Relaxed structures from a DFT study of an adlayer of CH3O on Si-terminated NiSi2(111)

They can include metastable forms and reference structures, such as a clean host or a free molecule. Learned potentials proposed many of the starting structures, and made any amorphous part.

A slab (CH3Ni36OSi72), relaxed in rev-vdW-DF2 with the first 54 atoms held:
113
Lattice="11.5344 0 0 -5.7672 9.9891 0 0 0 27.5" pbc="T T F"
Si 0 2.22 6
Si 3.845 2.22 6
Si 7.69 2.22 6
Si -1.922 5.55 6
Si 1.922 5.55 6
Si 5.767 5.55 6
Si -3.845 8.879 6
Si 0 8.879 6
Si 3.845 8.879 6
Ni 1.922 1.11 6.785
Ni 5.767 1.11 6.785
Ni 9.612 1.11 6.785
Ni 0 4.44 6.785
Ni 3.845 4.44 6.785
Ni 7.69 4.44 6.785
Ni -1.922 7.769 6.785
Ni 1.922 7.769 6.785
Ni 5.767 7.769 6.785
Si 0 0 7.57
Si 3.845 0 7.57
Si 7.69 0 7.57
Si -1.922 3.33 7.57
Si 1.922 3.33 7.57
Si 5.767 3.33 7.57
Si -3.845 6.659 7.57
Si 0 6.659 7.57
Si 3.845 6.659 7.57
Si 1.922 1.11 9.139
Si 5.767 1.11 9.139
Si 9.612 1.11 9.139
Si 0 4.44 9.139
Si 3.845 4.44 9.139
Si 7.69 4.44 9.139
Si -1.922 7.769 9.139
Si 1.922 7.769 9.139
Si 5.767 7.769 9.139
Ni 0 0 9.924
Ni 3.845 0 9.924
Ni 7.69 0 9.924
Ni -1.922 3.33 9.924
Ni 1.922 3.33 9.924
Ni 5.767 3.33 9.924
Ni -3.845 6.659 9.924
Ni 0 6.659 9.924
Ni 3.845 6.659 9.924
Si 0 2.22 10.709
Si 3.845 2.22 10.709
Si 7.69 2.22 10.709
Si -1.922 5.55 10.709
Si 1.922 5.55 10.709
Si 5.767 5.55 10.709
Si -3.845 8.879 10.709
Si 0 8.879 10.709
Si 3.845 8.879 10.709
Si -1.889 3.31 12.266
Si 1.956 3.311 12.273
Si 5.8 3.31 12.273
Si -3.812 6.64 12.273
Si 0.034 6.64 12.272
Si 3.878 6.64 12.277
Si -5.735 9.968 12.273
Si -1.889 9.97 12.278
Si 1.956 9.968 12.272
Ni 0.033 2.2 13.059
Ni 3.88 2.202 13.062
Ni 7.729 2.2 13.06
Ni -1.887 5.524 13.06
Ni 1.956 5.527 13.063
Ni 5.806 5.527 13.063
Ni -3.812 8.857 13.061
Ni 0.038 8.857 13.06
Ni 3.88 8.861 13.064
Si 1.962 1.086 13.84
Si 5.803 1.086 13.84
Si -1.884 7.748 13.839
Si 9.65 1.089 13.855
Si 0.037 4.416 13.855
Si 3.883 4.418 13.854
Si 7.729 4.417 13.856
Si 1.961 7.747 13.853
Si 5.805 7.746 13.855
Si 0.056 2.188 15.437
Si 7.744 2.187 15.437
Si -1.866 5.521 15.437
Si 1.973 5.513 15.446
Si 5.83 5.514 15.447
Si 3.902 8.854 15.447
Si 3.901 2.19 15.462
Si -3.795 8.844 15.46
Si 0.065 8.842 15.457
Ni 1.975 1.08 16.125
Ni 5.826 1.078 16.124
Ni -1.865 7.735 16.126
Ni 9.668 1.08 16.167
Ni 0.053 4.407 16.166
Ni 3.902 4.413 16.159
Ni 7.75 4.407 16.166
Ni 1.987 7.733 16.159
Ni 5.818 7.733 16.162
Si -1.866 3.298 16.861
Si 1.979 3.283 16.889
Si 5.822 3.282 16.889
Si -3.777 6.639 16.895
Si 0.045 6.638 16.894
Si 3.901 6.626 16.866
Si -1.866 9.937 16.945
Si -5.699 9.962 16.894
Si 1.964 9.962 16.893
O -1.875 9.877 18.598
H 3.013 1.634 19.341
H 4.809 1.618 19.338
C 3.905 1.003 19.491
H 3.906 0.606 20.514

A slab (CH3Ni36OSi72), relaxed in rev-vdW-DF2 with the first 54 atoms held:
113
Lattice="11.5344 0 0 -5.7672 9.9891 0 0 0 27.5" pbc="T T F"
Si 0 2.22 6
Si 3.845 2.22 6
Si 7.69 2.22 6
Si -1.922 5.55 6
Si 1.922 5.55 6
Si 5.767 5.55 6
Si -3.845 8.879 6
Si 0 8.879 6
Si 3.845 8.879 6
Ni 1.922 1.11 6.785
Ni 5.767 1.11 6.785
Ni 9.612 1.11 6.785
Ni 0 4.44 6.785
Ni 3.845 4.44 6.785
Ni 7.69 4.44 6.785
Ni -1.922 7.769 6.785
Ni 1.922 7.769 6.785
Ni 5.767 7.769 6.785
Si 0 0 7.57
Si 3.845 0 7.57
Si 7.69 0 7.57
Si -1.922 3.33 7.57
Si 1.922 3.33 7.57
Si 5.767 3.33 7.57
Si -3.845 6.659 7.57
Si 0 6.659 7.57
Si 3.845 6.659 7.57
Si 1.922 1.11 9.139
Si 5.767 1.11 9.139
Si 9.612 1.11 9.139
Si 0 4.44 9.139
Si 3.845 4.44 9.139
Si 7.69 4.44 9.139
Si -1.922 7.769 9.139
Si 1.922 7.769 9.139
Si 5.767 7.769 9.139
Ni 0 0 9.924
Ni 3.845 0 9.924
Ni 7.69 0 9.924
Ni -1.922 3.33 9.924
Ni 1.922 3.33 9.924
Ni 5.767 3.33 9.924
Ni -3.845 6.659 9.924
Ni 0 6.659 9.924
Ni 3.845 6.659 9.924
Si 0 2.22 10.709
Si 3.845 2.22 10.709
Si 7.69 2.22 10.709
Si -1.922 5.55 10.709
Si 1.922 5.55 10.709
Si 5.767 5.55 10.709
Si -3.845 8.879 10.709
Si 0 8.879 10.709
Si 3.845 8.879 10.709
Si -1.889 3.31 12.277
Si 1.955 3.31 12.273
Si 5.801 3.31 12.272
Si -3.811 6.638 12.272
Si 0.032 6.638 12.273
Si 3.878 6.64 12.278
Si -5.735 9.969 12.273
Si -1.889 9.969 12.266
Si 1.956 9.971 12.273
Ni 0.039 2.197 13.063
Ni 3.881 2.194 13.06
Ni 7.723 2.198 13.063
Ni -1.887 5.531 13.064
Ni 1.955 5.527 13.061
Ni 5.805 5.527 13.06
Ni -3.805 8.86 13.06
Ni 0.033 8.86 13.059
Ni 3.88 8.861 13.062
Si 3.883 4.419 13.839
Si 1.962 7.746 13.84
Si 5.803 7.745 13.84
Si 1.962 1.087 13.856
Si 5.804 1.087 13.855
Si 9.65 1.088 13.854
Si 0.038 4.417 13.855
Si 7.728 4.417 13.853
Si -1.884 7.748 13.856
Si 0.063 2.184 15.447
Si 3.901 2.191 15.437
Si 7.74 2.184 15.446
Si -1.865 5.524 15.447
Si -3.791 8.846 15.437
Si 0.056 8.847 15.437
Si 1.972 5.514 15.46
Si 5.831 5.513 15.457
Si 3.901 8.849 15.462
Ni 3.902 4.405 16.126
Ni 1.974 7.739 16.123
Ni 5.825 7.737 16.125
Ni 1.982 1.077 16.166
Ni 5.82 1.078 16.166
Ni 9.669 1.084 16.159
Ni 0.05 4.403 16.162
Ni 7.753 4.403 16.159
Ni -1.867 7.74 16.167
Si -1.867 3.296 16.867
Si 1.99 3.309 16.895
Si 5.812 3.308 16.894
Si -3.803 6.632 16.893
Si 0.069 6.633 16.894
Si 3.901 6.607 16.945
Si -5.713 9.941 16.89
Si 1.979 9.943 16.889
Si -1.867 9.957 16.862
O 3.89 6.543 18.598
H 3.012 8.29 19.341
H 4.809 8.27 19.342
C 3.903 7.657 19.492
H 3.898 7.259 20.515

A slab (CH3Ni36OSi72), relaxed in rev-vdW-DF2 with the first 54 atoms held:
113
Lattice="11.5344 0 0 -5.7672 9.9891 0 0 0 27.5" pbc="T T F"
Si 0 2.22 6
Si 3.845 2.22 6
Si 7.69 2.22 6
Si -1.922 5.55 6
Si 1.922 5.55 6
Si 5.767 5.55 6
Si -3.845 8.879 6
Si 0 8.879 6
Si 3.845 8.879 6
Ni 1.922 1.11 6.785
Ni 5.767 1.11 6.785
Ni 9.612 1.11 6.785
Ni 0 4.44 6.785
Ni 3.845 4.44 6.785
Ni 7.69 4.44 6.785
Ni -1.922 7.769 6.785
Ni 1.922 7.769 6.785
Ni 5.767 7.769 6.785
Si 0 0 7.57
Si 3.845 0 7.57
Si 7.69 0 7.57
Si -1.922 3.33 7.57
Si 1.922 3.33 7.57
Si 5.767 3.33 7.57
Si -3.845 6.659 7.57
Si 0 6.659 7.57
Si 3.845 6.659 7.57
Si 1.922 1.11 9.139
Si 5.767 1.11 9.139
Si 9.612 1.11 9.139
Si 0 4.44 9.139
Si 3.845 4.44 9.139
Si 7.69 4.44 9.139
Si -1.922 7.769 9.139
Si 1.922 7.769 9.139
Si 5.767 7.769 9.139
Ni 0 0 9.924
Ni 3.845 0 9.924
Ni 7.69 0 9.924
Ni -1.922 3.33 9.924
Ni 1.922 3.33 9.924
Ni 5.767 3.33 9.924
Ni -3.845 6.659 9.924
Ni 0 6.659 9.924
Ni 3.845 6.659 9.924
Si 0 2.22 10.709
Si 3.845 2.22 10.709
Si 7.69 2.22 10.709
Si -1.922 5.55 10.709
Si 1.922 5.55 10.709
Si 5.767 5.55 10.709
Si -3.845 8.879 10.709
Si 0 8.879 10.709
Si 3.845 8.879 10.709
Si -1.89 3.309 12.273
Si 1.956 3.311 12.278
Si 5.801 3.31 12.273
Si -3.811 6.64 12.266
Si 0.034 6.642 12.273
Si 3.878 6.641 12.273
Si -5.735 9.97 12.273
Si -1.889 9.97 12.273
Si 1.956 9.97 12.277
Ni 0.033 2.198 13.062
Ni 3.883 2.198 13.061
Ni 7.725 2.202 13.063
Ni -1.89 5.531 13.059
Ni 1.958 5.532 13.061
Ni 5.807 5.531 13.06
Ni -3.809 8.854 13.06
Ni 0.033 8.858 13.063
Ni 3.883 8.857 13.064
Si 1.961 1.09 13.84
Si 0.04 4.417 13.839
Si 3.882 4.417 13.84
Si 5.806 1.088 13.852
Si 9.649 1.088 13.855
Si 7.729 4.419 13.855
Si -1.885 7.746 13.855
Si 1.961 7.748 13.855
Si 5.807 7.747 13.856
Si 7.748 2.194 15.446
Si -1.864 5.516 15.436
Si 5.823 5.516 15.437
Si -3.787 8.849 15.437
Si 0.051 8.842 15.446
Si 3.908 8.843 15.448
Si 0.05 2.183 15.46
Si 3.906 2.185 15.459
Si 1.98 5.525 15.46
Ni 1.981 1.075 16.125
Ni 0.053 4.409 16.126
Ni 3.905 4.408 16.123
Ni 5.831 1.073 16.157
Ni 9.663 1.073 16.162
Ni 7.748 4.41 16.166
Ni -1.867 7.734 16.166
Ni 1.98 7.744 16.162
Ni 5.827 7.735 16.167
Si -1.852 3.302 16.895
Si 1.963 3.307 16.943
Si 5.81 3.304 16.889
Si -3.787 6.627 16.862
Si 0.06 6.613 16.895
Si 3.899 6.611 16.894
Si -5.698 9.967 16.894
Si -1.878 9.966 16.89
Si 1.978 9.958 16.867
O 1.899 3.346 18.596
H 2.962 1.706 19.343
H 3.854 3.266 19.341
C 2.867 2.795 19.491
H 2.521 2.994 20.513

A slab (CH3Ni36OSi72), relaxed in rev-vdW-DF2 with the first 54 atoms held:
113
Lattice="11.5344 0 0 -5.7672 9.9891 0 0 0 27.5" pbc="T T F"
Si 0 2.22 6
Si 3.845 2.22 6
Si 7.69 2.22 6
Si -1.922 5.55 6
Si 1.922 5.55 6
Si 5.767 5.55 6
Si -3.845 8.879 6
Si 0 8.879 6
Si 3.845 8.879 6
Ni 1.922 1.11 6.785
Ni 5.767 1.11 6.785
Ni 9.612 1.11 6.785
Ni 0 4.44 6.785
Ni 3.845 4.44 6.785
Ni 7.69 4.44 6.785
Ni -1.922 7.769 6.785
Ni 1.922 7.769 6.785
Ni 5.767 7.769 6.785
Si 0 0 7.57
Si 3.845 0 7.57
Si 7.69 0 7.57
Si -1.922 3.33 7.57
Si 1.922 3.33 7.57
Si 5.767 3.33 7.57
Si -3.845 6.659 7.57
Si 0 6.659 7.57
Si 3.845 6.659 7.57
Si 1.922 1.11 9.139
Si 5.767 1.11 9.139
Si 9.612 1.11 9.139
Si 0 4.44 9.139
Si 3.845 4.44 9.139
Si 7.69 4.44 9.139
Si -1.922 7.769 9.139
Si 1.922 7.769 9.139
Si 5.767 7.769 9.139
Ni 0 0 9.924
Ni 3.845 0 9.924
Ni 7.69 0 9.924
Ni -1.922 3.33 9.924
Ni 1.922 3.33 9.924
Ni 5.767 3.33 9.924
Ni -3.845 6.659 9.924
Ni 0 6.659 9.924
Ni 3.845 6.659 9.924
Si 0 2.22 10.709
Si 3.845 2.22 10.709
Si 7.69 2.22 10.709
Si -1.922 5.55 10.709
Si 1.922 5.55 10.709
Si 5.767 5.55 10.709
Si -3.845 8.879 10.709
Si 0 8.879 10.709
Si 3.845 8.879 10.709
Si -1.89 3.31 12.273
Si 1.956 3.311 12.278
Si 5.801 3.31 12.272
Si -3.811 6.641 12.266
Si 0.034 6.642 12.273
Si 3.878 6.641 12.273
Si -5.734 9.971 12.273
Si -1.888 9.971 12.272
Si 1.956 9.97 12.277
Ni 0.033 2.198 13.062
Ni 3.883 2.199 13.06
Ni 7.725 2.202 13.063
Ni -1.889 5.531 13.059
Ni 1.959 5.532 13.061
Ni 5.808 5.532 13.06
Ni -3.808 8.855 13.06
Ni 0.034 8.858 13.064
Ni 3.884 8.857 13.063
Si 1.961 1.091 13.84
Si 0.04 4.417 13.839
Si 3.882 4.417 13.839
Si 5.806 1.088 13.853
Si 9.65 1.088 13.854
Si 7.728 4.419 13.855
Si -1.885 7.747 13.856
Si 1.961 7.748 13.855
Si 5.807 7.747 13.856
Si 7.746 2.195 15.446
Si -1.867 5.518 15.437
Si 5.82 5.516 15.437
Si -3.79 8.85 15.437
Si 0.05 8.842 15.447
Si 3.907 8.843 15.447
Si 0.053 2.186 15.462
Si 3.909 2.183 15.457
Si 1.978 5.525 15.46
Ni 1.979 1.076 16.125
Ni 0.051 4.41 16.123
Ni 3.903 4.407 16.126
Ni 5.831 1.073 16.159
Ni 9.663 1.074 16.159
Ni 7.743 4.41 16.166
Ni -1.869 7.736 16.167
Ni 1.979 7.744 16.162
Ni 5.825 7.734 16.166
Si -1.854 3.304 16.889
Si 1.996 3.308 16.944
Si 5.808 3.302 16.894
Si -3.79 6.627 16.862
Si 0.057 6.613 16.894
Si 3.897 6.611 16.895
Si -5.699 9.966 16.89
Si -1.878 9.967 16.893
Si 1.979 9.958 16.867
O 2.041 3.35 18.598
H 0.992 1.698 19.338
H 0.082 3.248 19.329
C 1.073 2.788 19.486
H 1.41 2.992 20.511

A slab (C3H9Ni36O3Si72), relaxed in rev-vdW-DF2 with the first 54 atoms held:
123
Lattice="11.5344 0 0 -5.7672 9.9891 0 0 0 27.5" pbc="T T F"
Si 0 2.22 6
Si 3.845 2.22 6
Si 7.69 2.22 6
Si -1.922 5.55 6
Si 1.922 5.55 6
Si 5.767 5.55 6
Si -3.845 8.879 6
Si 0 8.879 6
Si 3.845 8.879 6
Ni 1.922 1.11 6.785
Ni 5.767 1.11 6.785
Ni 9.612 1.11 6.785
Ni 0 4.44 6.785
Ni 3.845 4.44 6.785
Ni 7.69 4.44 6.785
Ni -1.922 7.769 6.785
Ni 1.922 7.769 6.785
Ni 5.767 7.769 6.785
Si 0 0 7.57
Si 3.845 0 7.57
Si 7.69 0 7.57
Si -1.922 3.33 7.57
Si 1.922 3.33 7.57
Si 5.767 3.33 7.57
Si -3.845 6.659 7.57
Si 0 6.659 7.57
Si 3.845 6.659 7.57
Si 1.922 1.11 9.139
Si 5.767 1.11 9.139
Si 9.612 1.11 9.139
Si 0 4.44 9.139
Si 3.845 4.44 9.139
Si 7.69 4.44 9.139
Si -1.922 7.769 9.139
Si 1.922 7.769 9.139
Si 5.767 7.769 9.139
Ni 0 0 9.924
Ni 3.845 0 9.924
Ni 7.69 0 9.924
Ni -1.922 3.33 9.924
Ni 1.922 3.33 9.924
Ni 5.767 3.33 9.924
Ni -3.845 6.659 9.924
Ni 0 6.659 9.924
Ni 3.845 6.659 9.924
Si 0 2.22 10.709
Si 3.845 2.22 10.709
Si 7.69 2.22 10.709
Si -1.922 5.55 10.709
Si 1.922 5.55 10.709
Si 5.767 5.55 10.709
Si -3.845 8.879 10.709
Si 0 8.879 10.709
Si 3.845 8.879 10.709
Si -1.892 3.313 12.28
Si 1.952 3.313 12.278
Si 5.797 3.312 12.278
Si -3.815 6.641 12.273
Si 0.031 6.642 12.277
Si 3.874 6.645 12.284
Si -5.737 9.97 12.279
Si -1.89 9.966 12.27
Si 1.954 9.971 12.288
Ni 3.875 2.192 13.043
Ni 0.036 2.2 13.054
Ni 7.722 2.206 13.054
Ni -1.892 5.535 13.055
Ni 1.951 5.531 13.05
Ni 5.802 5.533 13.052
Ni -3.809 8.86 13.056
Ni 0.028 8.856 13.054
Ni 3.882 8.861 13.057
Si 5.802 1.088 13.846
Si 3.875 4.415 13.831
Si 1.957 1.093 13.858
Si 9.643 1.091 13.853
Si 0.035 4.42 13.853
Si 7.724 4.422 13.862
Si 5.8 7.748 13.857
Si -1.887 7.751 13.87
Si 1.962 7.751 13.855
Si 3.897 2.186 15.444
Si -1.865 5.524 15.445
Si -3.787 8.853 15.441
Si 0.058 2.191 15.463
Si 7.742 2.19 15.464
Si 1.976 5.519 15.481
Si 5.824 5.516 15.455
Si 0.051 8.841 15.463
Si 3.902 8.844 15.494
Ni 1.98 1.078 16.145
Ni 5.821 1.078 16.123
Ni 9.667 1.083 16.132
Ni 0.045 4.415 16.138
Ni 3.905 4.399 16.09
Ni 1.979 7.74 16.127
Ni 5.83 7.739 16.144
Ni 7.75 4.41 16.164
Ni -1.872 7.737 16.179
Si -1.861 3.292 16.894
Si 5.791 3.299 16.898
Si -3.802 6.631 16.879
Si 0.087 6.637 16.928
Si -5.718 9.961 16.907
Si -1.864 9.979 16.896
Si 1.968 3.327 16.973
Si 3.896 6.586 16.979
Si 1.97 9.94 16.97
O 1.885 3.368 18.626
O 3.97 6.42 18.623
O 1.942 9.934 18.631
H 6.877 1.744 19.298
H 8.672 1.679 19.299
H 3.2 1.907 19.349
H 3.816 3.6 19.389
H 4.725 8.225 19.376
C 7.752 1.094 19.475
C 2.924 2.963 19.519
C 3.958 7.464 19.604
H 2.972 7.95 19.64
H 7.738 0.743 20.516
H 2.541 3.076 20.542
H 4.187 7.002 20.573

A slab (C3H9Ni36O3Si72), relaxed in rev-vdW-DF2 with the first 54 atoms held:
123
Lattice="11.5344 0 0 -5.7672 9.9891 0 0 0 27.5" pbc="T T F"
Si 0 2.22 6
Si 3.845 2.22 6
Si 7.69 2.22 6
Si -1.922 5.55 6
Si 1.922 5.55 6
Si 5.767 5.55 6
Si -3.845 8.879 6
Si 0 8.879 6
Si 3.845 8.879 6
Ni 1.922 1.11 6.785
Ni 5.767 1.11 6.785
Ni 9.612 1.11 6.785
Ni 0 4.44 6.785
Ni 3.845 4.44 6.785
Ni 7.69 4.44 6.785
Ni -1.922 7.769 6.785
Ni 1.922 7.769 6.785
Ni 5.767 7.769 6.785
Si 0 0 7.57
Si 3.845 0 7.57
Si 7.69 0 7.57
Si -1.922 3.33 7.57
Si 1.922 3.33 7.57
Si 5.767 3.33 7.57
Si -3.845 6.659 7.57
Si 0 6.659 7.57
Si 3.845 6.659 7.57
Si 1.922 1.11 9.139
Si 5.767 1.11 9.139
Si 9.612 1.11 9.139
Si 0 4.44 9.139
Si 3.845 4.44 9.139
Si 7.69 4.44 9.139
Si -1.922 7.769 9.139
Si 1.922 7.769 9.139
Si 5.767 7.769 9.139
Ni 0 0 9.924
Ni 3.845 0 9.924
Ni 7.69 0 9.924
Ni -1.922 3.33 9.924
Ni 1.922 3.33 9.924
Ni 5.767 3.33 9.924
Ni -3.845 6.659 9.924
Ni 0 6.659 9.924
Ni 3.845 6.659 9.924
Si 0 2.22 10.709
Si 3.845 2.22 10.709
Si 7.69 2.22 10.709
Si -1.922 5.55 10.709
Si 1.922 5.55 10.709
Si 5.767 5.55 10.709
Si -3.845 8.879 10.709
Si 0 8.879 10.709
Si 3.845 8.879 10.709
Si -1.889 3.311 12.278
Si 1.954 3.312 12.271
Si 5.8 3.311 12.277
Si -3.813 6.641 12.281
Si 0.031 6.64 12.274
Si 3.877 6.641 12.278
Si -5.735 9.971 12.288
Si -1.891 9.969 12.279
Si 1.954 9.969 12.283
Ni 3.876 2.202 13.049
Ni 7.724 2.202 13.048
Ni 0.04 2.21 13.052
Ni -1.885 5.529 13.056
Ni 1.957 5.528 13.056
Ni 5.798 5.526 13.054
Ni -3.809 8.859 13.055
Ni 0.033 8.854 13.053
Ni 3.876 8.855 13.053
Si 5.805 1.09 13.839
Si 9.651 1.088 13.833
Si 5.804 7.749 13.847
Si 1.957 1.089 13.856
Si 0.037 4.42 13.869
Si 3.883 4.416 13.859
Si 7.721 4.417 13.854
Si -1.886 7.747 13.864
Si 1.957 7.75 13.857
Si -1.866 5.514 15.446
Si 1.98 5.52 15.442
Si 0.057 2.196 15.461
Si 3.892 2.186 15.453
Si 7.741 2.192 15.475
Si 5.82 5.508 15.463
Si -3.783 8.846 15.465
Si 0.053 8.85 15.461
Si 3.903 8.849 15.483
Ni 1.971 1.076 16.14
Ni 5.813 1.073 16.104
Ni 9.673 1.088 16.093
Ni 3.895 4.408 16.147
Ni 7.747 4.413 16.139
Ni 1.976 7.739 16.145
Ni 5.827 7.73 16.127
Ni 0.059 4.416 16.177
Ni -1.866 7.733 16.167
Si -1.882 3.269 16.913
Si 1.985 3.283 16.9
Si -3.802 6.624 16.894
Si 0.064 6.64 16.881
Si 3.903 6.631 16.904
Si -1.857 9.983 16.91
Si 7.772 0.004 16.966
Si 5.824 3.26 16.975
Si -5.726 9.934 16.97
O 7.852 0.058 18.62
O 5.823 3.193 18.632
O 5.792 9.839 18.622
H 0.676 1.706 19.342
H 6.797 4.902 19.347
H 0.868 8.502 19.341
H 5.911 0.16 19.389
H 10.431 1.436 19.382
H 5.003 4.972 19.37
C -0.118 0.959 19.513
C 5.878 4.315 19.515
C 1.076 9.573 19.514
H -0.034 0.57 20.536
H 5.875 3.928 20.542
H 1.453 9.707 20.536

A slab (C3H9Ni36O3Si72), relaxed in rev-vdW-DF2 with the first 54 atoms held:
123
Lattice="11.5344 0 0 -5.7672 9.9891 0 0 0 27.5" pbc="T T F"
Si 0 2.22 6
Si 3.845 2.22 6
Si 7.69 2.22 6
Si -1.922 5.55 6
Si 1.922 5.55 6
Si 5.767 5.55 6
Si -3.845 8.879 6
Si 0 8.879 6
Si 3.845 8.879 6
Ni 1.922 1.11 6.785
Ni 5.767 1.11 6.785
Ni 9.612 1.11 6.785
Ni 0 4.44 6.785
Ni 3.845 4.44 6.785
Ni 7.69 4.44 6.785
Ni -1.922 7.769 6.785
Ni 1.922 7.769 6.785
Ni 5.767 7.769 6.785
Si 0 0 7.57
Si 3.845 0 7.57
Si 7.69 0 7.57
Si -1.922 3.33 7.57
Si 1.922 3.33 7.57
Si 5.767 3.33 7.57
Si -3.845 6.659 7.57
Si 0 6.659 7.57
Si 3.845 6.659 7.57
Si 1.922 1.11 9.139
Si 5.767 1.11 9.139
Si 9.612 1.11 9.139
Si 0 4.44 9.139
Si 3.845 4.44 9.139
Si 7.69 4.44 9.139
Si -1.922 7.769 9.139
Si 1.922 7.769 9.139
Si 5.767 7.769 9.139
Ni 0 0 9.924
Ni 3.845 0 9.924
Ni 7.69 0 9.924
Ni -1.922 3.33 9.924
Ni 1.922 3.33 9.924
Ni 5.767 3.33 9.924
Ni -3.845 6.659 9.924
Ni 0 6.659 9.924
Ni 3.845 6.659 9.924
Si 0 2.22 10.709
Si 3.845 2.22 10.709
Si 7.69 2.22 10.709
Si -1.922 5.55 10.709
Si 1.922 5.55 10.709
Si 5.767 5.55 10.709
Si -3.845 8.879 10.709
Si 0 8.879 10.709
Si 3.845 8.879 10.709
Si -1.892 3.311 12.279
Si 1.954 3.307 12.27
Si 5.799 3.312 12.288
Si -3.815 6.642 12.28
Si 0.03 6.643 12.278
Si 3.875 6.641 12.278
Si -5.737 9.971 12.273
Si -1.892 9.972 12.277
Si 1.952 9.974 12.284
Ni 1.952 5.521 13.043
Ni 0.036 2.201 13.056
Ni 3.873 2.197 13.054
Ni 7.727 2.201 13.057
Ni -1.887 5.53 13.054
Ni 5.799 5.536 13.054
Ni -3.815 8.865 13.055
Ni 0.029 8.86 13.05
Ni 3.88 8.863 13.052
Si 3.88 4.418 13.846
Si 1.953 7.745 13.831
Si 1.958 1.092 13.87
Si 5.806 1.092 13.855
Si 9.645 1.089 13.857
Si 0.034 4.423 13.858
Si 7.721 4.42 13.853
Si -1.888 7.749 13.853
Si 5.802 7.752 13.862
Si 0.057 2.194 15.441
Si 1.975 5.516 15.444
Si -3.788 8.854 15.445
Si 3.896 2.182 15.463
Si 7.747 2.185 15.494
Si -1.864 5.521 15.463
Si 5.819 5.519 15.463
Si 0.054 8.849 15.481
Si 3.901 8.845 15.455
Ni 5.824 1.08 16.127
Ni 9.675 1.08 16.144
Ni 0.057 4.408 16.146
Ni 3.899 4.408 16.123
Ni 7.745 4.413 16.132
Ni -1.877 7.744 16.138
Ni 1.983 7.728 16.09
Ni 1.973 1.078 16.179
Ni 5.827 7.74 16.164
Si -1.874 3.302 16.907
Si 1.981 3.32 16.896
Si -3.783 6.622 16.894
Si 3.868 6.629 16.898
Si -5.724 9.961 16.879
Si -1.835 9.966 16.928
Si 5.815 3.281 16.97
Si 0.045 6.657 16.973
Si 1.973 9.916 16.978
O 5.788 3.275 18.631
O -0.038 6.699 18.626
O 2.048 9.75 18.623
H 6.743 5.015 19.295
H 4.947 5.068 19.303
H 8.547 1.576 19.373
H 1.271 5.233 19.351
H 1.894 6.923 19.388
C 5.828 4.424 19.475
C 1 6.29 19.52
C 7.792 0.804 19.603
H 6.8 1.276 19.642
H 5.821 4.072 20.516
H 0.618 6.407 20.542
H 8.031 0.345 20.572

A slab (C3H9Ni36O3Si72), relaxed in rev-vdW-DF2 with the first 54 atoms held:
123
Lattice="11.5344 0 0 -5.7672 9.9891 0 0 0 27.5" pbc="T T F"
Si 0 2.22 6
Si 3.845 2.22 6
Si 7.69 2.22 6
Si -1.922 5.55 6
Si 1.922 5.55 6
Si 5.767 5.55 6
Si -3.845 8.879 6
Si 0 8.879 6
Si 3.845 8.879 6
Ni 1.922 1.11 6.785
Ni 5.767 1.11 6.785
Ni 9.612 1.11 6.785
Ni 0 4.44 6.785
Ni 3.845 4.44 6.785
Ni 7.69 4.44 6.785
Ni -1.922 7.769 6.785
Ni 1.922 7.769 6.785
Ni 5.767 7.769 6.785
Si 0 0 7.57
Si 3.845 0 7.57
Si 7.69 0 7.57
Si -1.922 3.33 7.57
Si 1.922 3.33 7.57
Si 5.767 3.33 7.57
Si -3.845 6.659 7.57
Si 0 6.659 7.57
Si 3.845 6.659 7.57
Si 1.922 1.11 9.139
Si 5.767 1.11 9.139
Si 9.612 1.11 9.139
Si 0 4.44 9.139
Si 3.845 4.44 9.139
Si 7.69 4.44 9.139
Si -1.922 7.769 9.139
Si 1.922 7.769 9.139
Si 5.767 7.769 9.139
Ni 0 0 9.924
Ni 3.845 0 9.924
Ni 7.69 0 9.924
Ni -1.922 3.33 9.924
Ni 1.922 3.33 9.924
Ni 5.767 3.33 9.924
Ni -3.845 6.659 9.924
Ni 0 6.659 9.924
Ni 3.845 6.659 9.924
Si 0 2.22 10.709
Si 3.845 2.22 10.709
Si 7.69 2.22 10.709
Si -1.922 5.55 10.709
Si 1.922 5.55 10.709
Si 5.767 5.55 10.709
Si -3.845 8.879 10.709
Si 0 8.879 10.709
Si 3.845 8.879 10.709
Si -1.891 3.312 12.28
Si 1.953 3.312 12.275
Si 5.798 3.311 12.278
Si -3.814 6.64 12.287
Si 0.031 6.64 12.279
Si 3.876 6.642 12.284
Si -5.735 9.97 12.278
Si -1.891 9.968 12.27
Si 1.956 9.971 12.278
Ni 0.034 8.861 13.05
Ni 3.878 8.863 13.049
Ni 0.037 2.2 13.056
Ni 3.877 2.195 13.052
Ni 7.721 2.199 13.054
Ni -1.887 5.53 13.056
Ni 1.954 5.528 13.054
Ni 5.796 5.525 13.053
Ni -3.806 8.867 13.052
Si 3.877 4.418 13.848
Si 7.726 4.422 13.85
Si 5.803 7.746 13.837
Si 1.958 1.089 13.868
Si 5.805 1.086 13.854
Si 9.644 1.087 13.854
Si 0.035 4.419 13.865
Si -1.887 7.749 13.855
Si 1.962 7.751 13.851
Si 0.059 2.186 15.445
Si 3.902 2.184 15.436
Si 7.744 2.181 15.461
Si -1.864 5.52 15.467
Si 1.974 5.521 15.462
Si 5.822 5.52 15.481
Si 0.054 8.842 15.454
Si 3.899 8.847 15.484
Si -3.787 8.858 15.458
Ni 5.818 1.076 16.14
Ni 9.673 1.085 16.138
Ni 3.897 4.4 16.13
Ni 7.748 4.405 16.129
Ni -1.869 7.735 16.139
Ni 1.978 7.734 16.122
Ni 5.828 7.748 16.099
Ni 1.982 1.085 16.177
Ni 0.055 4.406 16.168
Si -1.881 3.296 16.89
Si 1.985 3.31 16.881
Si 5.824 3.301 16.897
Si 0.068 6.654 16.917
Si -5.722 9.929 16.914
Si -1.859 9.945 16.898
Si -3.819 6.644 16.967
Si 3.918 6.615 16.981
Si 1.977 9.93 16.974
O 3.953 6.46 18.623
O 7.641 6.667 18.625
O 1.968 9.905 18.636
H 6.867 1.687 19.333
H 8.663 1.665 19.314
H -2.87 4.983 19.329
H -1.944 6.522 19.37
H 5.233 7.948 19.351
C 7.759 1.057 19.493
C -2.942 6.071 19.506
C 4.272 7.465 19.593
H 3.474 8.222 19.635
H 7.764 0.693 20.529
H -3.285 6.25 20.534
H 4.359 6.96 20.565
